Relaxed surfaces of Sc2Se3 (Fddd)

Miller indices refer to the conventional cell with roughly a = 10.8 Å, b = 7.7 Å, c = 23.0 Å. A slab's termination, or an adsorbate's site, needn't be the most stable one. Unless it was free, the lattice is the bulk crystal's, which may come from another functional.

A (100) slab with O added as an adsorbate (1 O, 16 Sc and 24 Se atoms), relaxed in r2SCAN+rVV10 with the first 20 atoms held:
41
Lattice="7.6738 0 0 -3.8369 11.4815 0 0 0 23.0525" pbc="T T F"
Se 3.947 1.827 5.863
Se -0.11 9.655 5.863
Se -0.076 1.823 6.205
Se -0.102 5.72 6.169
Se 3.939 5.762 6.169
Se 3.913 9.658 6.205
Sc 5.697 3.829 6.347
Sc -1.86 7.652 6.347
Sc 2.028 0.076 6.406
Sc 1.809 11.406 6.406
Sc 3.815 5.731 8.792
Sc 0.022 5.75 8.792
Sc -0.002 1.911 8.925
Se 1.895 3.84 8.935
Se 5.77 3.838 8.938
Se -1.933 7.644 8.938
Se 1.942 7.641 8.935
Sc 3.838 9.57 8.925
Se 1.905 0.008 8.993
Se 1.932 11.474 8.993
Se 0.004 5.734 11.545
Se 0.058 1.876 11.635
Se 3.84 1.922 11.613
Sc 1.922 3.83 11.629
Se 3.81 5.755 11.572
Sc 1.908 7.661 11.645
Se 0.024 9.582 11.591
Se 3.835 9.592 11.63
Sc -1.865 11.474 11.738
Sc 5.791 0.014 11.752
O -1.378 11.436 13.737
Sc -0.187 5.66 14.124
Sc 3.807 1.806 14.248
Sc 3.869 5.821 14.161
Sc -0.159 9.696 14.224
Se 1.926 3.886 14.336
Se 1.75 7.57 14.354
Se 1.844 11.46 14.365
Se -1.878 7.597 14.618
Se 5.55 3.894 14.681
Se 2.177 0.067 15.576

A (100) slab with O added as an adsorbate (1 O, 16 Sc and 24 Se atoms), relaxed in r2SCAN+rVV10 with the first 20 atoms held:
41
Lattice="7.6738 0 0 -3.8369 11.4815 0 0 0 23.0525" pbc="T T F"
Se 3.947 1.827 5.863
Se -0.11 9.655 5.863
Se -0.076 1.823 6.205
Se -0.102 5.72 6.169
Se 3.939 5.762 6.169
Se 3.913 9.658 6.205
Sc 5.697 3.829 6.347
Sc -1.86 7.652 6.347
Sc 2.028 0.076 6.406
Sc 1.809 11.406 6.406
Sc 3.815 5.731 8.792
Sc 0.022 5.75 8.792
Sc -0.002 1.911 8.925
Se 1.895 3.84 8.935
Se 5.77 3.838 8.938
Se -1.933 7.644 8.938
Se 1.942 7.641 8.935
Sc 3.838 9.57 8.925
Se 1.905 0.008 8.993
Se 1.932 11.474 8.993
Se 3.828 5.69 11.513
Se 0.026 1.885 11.623
Se 3.838 1.906 11.636
Sc 1.886 3.816 11.625
Se 0.019 5.776 11.621
Sc 1.975 7.646 11.618
Se 3.833 9.598 11.598
Se 0.018 9.543 11.664
Sc -1.911 11.47 11.782
Sc 1.94 11.472 11.769
Sc 3.876 5.644 14.093
Sc 3.964 1.912 14.227
Sc -0.016 5.826 14.225
Se 2.139 7.643 14.305
Sc -0.056 9.505 14.27
Se 2.086 0.05 14.408
Se 1.937 3.862 14.357
Se 1.844 11.441 14.397
Se 5.749 4.009 14.744
Se -2.563 7.859 14.72
O -0.644 7.615 14.879

A (100) slab with O added as an adsorbate (1 O, 16 Sc and 24 Se atoms), relaxed in r2SCAN+rVV10 with the first 20 atoms held:
41
Lattice="7.6738 0 0 -3.8369 11.4815 0 0 0 23.0525" pbc="T T F"
Se 3.947 1.827 5.863
Se -0.11 9.655 5.863
Se -0.076 1.823 6.205
Se -0.102 5.72 6.169
Se 3.939 5.762 6.169
Se 3.913 9.658 6.205
Sc 5.697 3.829 6.347
Sc -1.86 7.652 6.347
Sc 2.028 0.076 6.406
Sc 1.809 11.406 6.406
Sc 3.815 5.731 8.792
Sc 0.022 5.75 8.792
Sc -0.002 1.911 8.925
Se 1.895 3.84 8.935
Se 5.77 3.838 8.938
Se -1.933 7.644 8.938
Se 1.942 7.641 8.935
Sc 3.838 9.57 8.925
Se 1.905 0.008 8.993
Se 1.932 11.474 8.993
Se 3.822 5.663 11.517
Se -0.002 1.885 11.619
Sc 1.853 3.821 11.617
Se 0.036 5.801 11.589
Se 0.035 9.532 11.636
Se 3.826 9.611 11.58
Se 3.801 1.901 11.665
Sc 2.01 7.649 11.668
Sc -1.94 11.466 11.762
Sc 1.902 11.474 11.78
Sc 3.894 5.502 14.103
Sc -0.258 5.744 14.172
Sc -0.153 9.465 14.237
Sc 3.824 1.836 14.259
Se 1.825 3.924 14.348
Se 1.934 0.013 14.39
Se 2.762 7.816 14.433
Se 1.73 11.401 14.408
Se -2.484 7.756 14.548
O 0.17 7.548 14.594
Se 5.649 3.816 14.833

A (100) slab with O added as an adsorbate (1 O, 16 Sc and 24 Se atoms), relaxed in r2SCAN+rVV10 with the first 20 atoms held:
41
Lattice="7.6738 0 0 -3.8369 11.4815 0 0 0 23.0525" pbc="T T F"
Se 3.947 1.827 5.863
Se -0.11 9.655 5.863
Se -0.076 1.823 6.205
Se -0.102 5.72 6.169
Se 3.939 5.762 6.169
Se 3.913 9.658 6.205
Sc 5.697 3.829 6.347
Sc -1.86 7.652 6.347
Sc 2.028 0.076 6.406
Sc 1.809 11.406 6.406
Sc 3.815 5.731 8.792
Sc 0.022 5.75 8.792
Sc -0.002 1.911 8.925
Se 1.895 3.84 8.935
Se 5.77 3.838 8.938
Se -1.933 7.644 8.938
Se 1.942 7.641 8.935
Sc 3.838 9.57 8.925
Se 1.905 0.008 8.993
Se 1.932 11.474 8.993
Se -0.004 5.703 11.535
Se 0.034 1.904 11.611
Se 3.831 1.902 11.609
Sc 1.96 3.829 11.606
Se 3.816 5.778 11.604
Sc 1.888 7.632 11.641
Se 0.013 9.596 11.612
Se 3.81 9.573 11.626
Sc 5.794 0.018 11.736
Sc -1.938 11.467 11.756
Sc -0.063 5.429 14.101
Sc 3.91 1.907 14.203
Sc 0.011 9.688 14.207
Sc 3.863 5.849 14.295
Se 1.669 7.532 14.338
Se 2.013 0.017 14.384
Se 5.717 0.022 14.371
Se 1.974 3.821 14.365
Se 5.599 3.907 14.724
Se -1.238 7.46 15.232
O 4.641 7.227 15.35

A (100) slab with S added as an adsorbate (1 S, 16 Sc and 24 Se atoms), relaxed in r2SCAN+rVV10 with the first 20 atoms held:
41
Lattice="7.6738 0 0 -3.8369 11.4815 0 0 0 23.0525" pbc="T T F"
Se 3.947 1.827 5.863
Se -0.11 9.655 5.863
Se -0.076 1.823 6.205
Se -0.102 5.72 6.169
Se 3.939 5.762 6.169
Se 3.913 9.658 6.205
Sc 5.697 3.829 6.347
Sc -1.86 7.652 6.347
Sc 2.028 0.076 6.406
Sc 1.809 11.406 6.406
Sc 3.815 5.731 8.792
Sc 0.022 5.75 8.792
Sc -0.002 1.911 8.925
Se 1.895 3.84 8.935
Se 5.77 3.838 8.938
Se -1.933 7.644 8.938
Se 1.942 7.641 8.935
Sc 3.838 9.57 8.925
Se 1.905 0.008 8.993
Se 1.932 11.474 8.993
Se 0.02 5.756 11.54
Se 0.023 1.89 11.61
Se 3.804 1.886 11.648
Sc 1.939 3.826 11.612
Se 3.823 5.748 11.586
Sc 1.957 7.653 11.624
Se 0.015 9.569 11.642
Se 3.814 9.589 11.622
Sc 5.763 0.017 11.771
Sc -1.934 11.469 11.771
S 5.726 3.884 13.949
Sc -0.02 5.726 14.096
Sc 3.952 5.711 14.249
Sc -0.059 9.56 14.231
Sc 3.878 1.913 14.303
Se 1.894 3.878 14.299
Se 1.896 7.571 14.349
Se 2.017 -0.001 14.411
Se 1.81 11.46 14.407
Se -1.78 7.485 14.791
Se 4.986 3.836 16.053

A (100) slab with S added as an adsorbate (1 S, 16 Sc and 24 Se atoms), relaxed in r2SCAN+rVV10 with the first 20 atoms held:
41
Lattice="7.6738 0 0 -3.8369 11.4815 0 0 0 23.0525" pbc="T T F"
Se 3.947 1.827 5.863
Se -0.11 9.655 5.863
Se -0.076 1.823 6.205
Se -0.102 5.72 6.169
Se 3.939 5.762 6.169
Se 3.913 9.658 6.205
Sc 5.697 3.829 6.347
Sc -1.86 7.652 6.347
Sc 2.028 0.076 6.406
Sc 1.809 11.406 6.406
Sc 3.815 5.731 8.792
Sc 0.022 5.75 8.792
Sc -0.002 1.911 8.925
Se 1.895 3.84 8.935
Se 5.77 3.838 8.938
Se -1.933 7.644 8.938
Se 1.942 7.641 8.935
Sc 3.838 9.57 8.925
Se 1.905 0.008 8.993
Se 1.932 11.474 8.993
Se 3.804 5.714 11.542
Se 0.024 1.889 11.621
Se 3.822 1.92 11.65
Sc 1.856 3.828 11.622
Se 0.002 5.741 11.589
Sc 1.892 7.652 11.611
Se 3.816 9.593 11.607
Se 0.047 9.609 11.666
Sc 5.773 0.02 11.773
Sc -1.915 11.467 11.785
Se -2.027 7.72 13.979
Sc 3.768 5.683 14.101
Sc 3.9 1.925 14.242
Sc -0.135 5.815 14.268
Se 1.949 7.601 14.281
Sc 0.009 9.587 14.338
Se 2.049 0.031 14.422
Se 5.689 0.03 14.413
Se 1.874 3.874 14.35
Se 5.598 4.018 14.823
S -0.985 7.668 15.943

A (100) slab with S added as an adsorbate (1 S, 16 Sc and 24 Se atoms), relaxed in r2SCAN+rVV10 with the first 20 atoms held:
41
Lattice="7.6738 0 0 -3.8369 11.4815 0 0 0 23.0525" pbc="T T F"
Se 3.947 1.827 5.863
Se -0.11 9.655 5.863
Se -0.076 1.823 6.205
Se -0.102 5.72 6.169
Se 3.939 5.762 6.169
Se 3.913 9.658 6.205
Sc 5.697 3.829 6.347
Sc -1.86 7.652 6.347
Sc 2.028 0.076 6.406
Sc 1.809 11.406 6.406
Sc 3.815 5.731 8.792
Sc 0.022 5.75 8.792
Sc -0.002 1.911 8.925
Se 1.895 3.84 8.935
Se 5.77 3.838 8.938
Se -1.933 7.644 8.938
Se 1.942 7.641 8.935
Sc 3.838 9.57 8.925
Se 1.905 0.008 8.993
Se 1.932 11.474 8.993
Se 0.012 1.896 11.606
Se 0.024 5.732 11.581
Se 3.827 5.75 11.564
Sc 1.917 7.661 11.644
Se 3.792 9.6 11.605
Sc 5.713 0.01 11.672
Se 3.838 1.907 11.692
Sc 1.929 3.82 11.65
Se 0.022 9.581 11.692
Sc -1.923 11.473 11.747
S 5.837 0.08 14.226
Sc -0.079 5.669 14.173
Sc 3.975 5.825 14.152
Se 1.942 0.019 14.312
Sc 3.903 1.842 14.354
Se 2.029 3.921 14.372
Se 1.877 7.592 14.366
Sc -0.043 9.622 14.355
Se 5.666 3.919 14.707
Se -1.767 7.588 14.717
Se 1.013 11.387 16.183

A (100) slab (16 Sc and 24 Se atoms), relaxed in r2SCAN+rVV10 with the first 20 atoms held:
40
Lattice="7.6738 0 0 -3.8369 11.4815 0 0 0 23.0525" pbc="T T F"
Se 3.947 1.827 5.863
Se -0.11 9.655 5.863
Se -0.076 1.823 6.205
Se -0.102 5.72 6.169
Se 3.939 5.762 6.169
Se 3.913 9.658 6.205
Sc 5.697 3.829 6.347
Sc -1.86 7.652 6.347
Sc 2.028 0.076 6.406
Sc 1.809 11.406 6.406
Sc 3.815 5.731 8.792
Sc 0.022 5.75 8.792
Sc -0.002 1.911 8.925
Se 1.895 3.84 8.935
Se 5.77 3.838 8.938
Se -1.933 7.644 8.938
Se 1.942 7.641 8.935
Sc 3.838 9.57 8.925
Se 1.905 0.008 8.993
Se 1.932 11.474 8.993
Se 0.026 1.903 11.618
Se 3.826 1.906 11.614
Sc 1.924 3.832 11.629
Se 0.017 5.735 11.561
Se 3.828 5.751 11.56
Sc 1.921 7.654 11.628
Se 0.018 9.581 11.615
Se 3.818 9.583 11.618
Sc 5.781 0.012 11.76
Sc -1.937 11.475 11.761
Sc -0.103 5.671 14.149
Sc 3.954 5.82 14.148
Sc 3.9 1.915 14.207
Sc -0.051 9.576 14.208
Se 2 3.922 14.35
Se 1.85 7.569 14.348
Se 2.025 0.026 14.384
Se 1.824 11.466 14.383
Se 5.652 3.92 14.697
Se -1.803 7.574 14.692
